Relaxed crystal structures

GeSb4Se7 (P-3m1), relaxed in vdW-DF-cx:
{"group": "P-3m1", "cell": {"a": 4.017, "c": 22.084}, "sites": [["Ge", "1a", 0, 0, 0], ["Sb", "2d", "1/3", "2/3", 0.1574], ["Sb", "2d", "1/3", "2/3", 0.415], ["Se", "1b", 0, 0, 0.5], ["Se", "2c", 0, 0, 0.2284], ["Se", "2d", "1/3", "2/3", 0.6563], ["Se", "2d", "1/3", "2/3", 0.9284]]}

GeSb4Se7 (C2/m), relaxed in vdW-DF-cx:
{"group": "C2/m", "cell": {"a": 13.256, "b": 4.007, "c": 12.328, "beta": 104.66}, "sites": [["Ge", "2a", 0, 0, 0], ["Sb", "4i", 0.3255, 0, 0.1585], ["Sb", "4i", 0.1252, 0, 0.437], ["Se", "2d", 0, 0.5, 0.5], ["Se", "4i", 0.6527, 0, 0.0539], ["Se", "4i", 0.973, 0, 0.2118], ["Se", "4i", 0.7396, 0, 0.3538]]}

GeSb4S7 (C2/m), relaxed in vdW-DF-cx:
{"group": "C2/m", "cell": {"a": 12.735, "b": 3.86, "c": 11.803, "beta": 104.57}, "sites": [["Ge", "2a", 0, 0, 0], ["Sb", "4i", 0.322, 0, 0.1603], ["Sb", "4i", 0.1231, 0, 0.4344], ["S", "2d", 0, 0.5, 0.5], ["S", "4i", 0.6532, 0, 0.0491], ["S", "4i", 0.9664, 0, 0.2095], ["S", "4i", 0.7419, 0, 0.3598]]}

Bi4GeS7 (P21/m), relaxed in vdW-DF-cx:
{"group": "P2_1/m", "cell": {"a": 11.107, "b": 3.947, "c": 13.641, "beta": 104.7}, "sites": [["Ge", "2e", 0.1226, 0.25, 0.285], ["Bi", "2e", 0.4222, 0.25, 0.8634], ["Bi", "2e", 0.5668, 0.25, 0.6082], ["Bi", "2e", 0.8344, 0.25, 0.0111], ["Bi", "2e", 0.8402, 0.25, 0.4337], ["S", "2e", 0.009, 0.25, 0.6154], ["S", "2e", 0.0222, 0.25, 0.8924], ["S", "2e", 0.2646, 0.25, 0.4579], ["S", "2e", 0.3834, 0.25, 0.0446], ["S", "2e", 0.5492, 0.25, 0.3219], ["S", "2e", 0.7518, 0.25, 0.7636], ["S", "2e", 0.7549, 0.25, 0.1869]]}
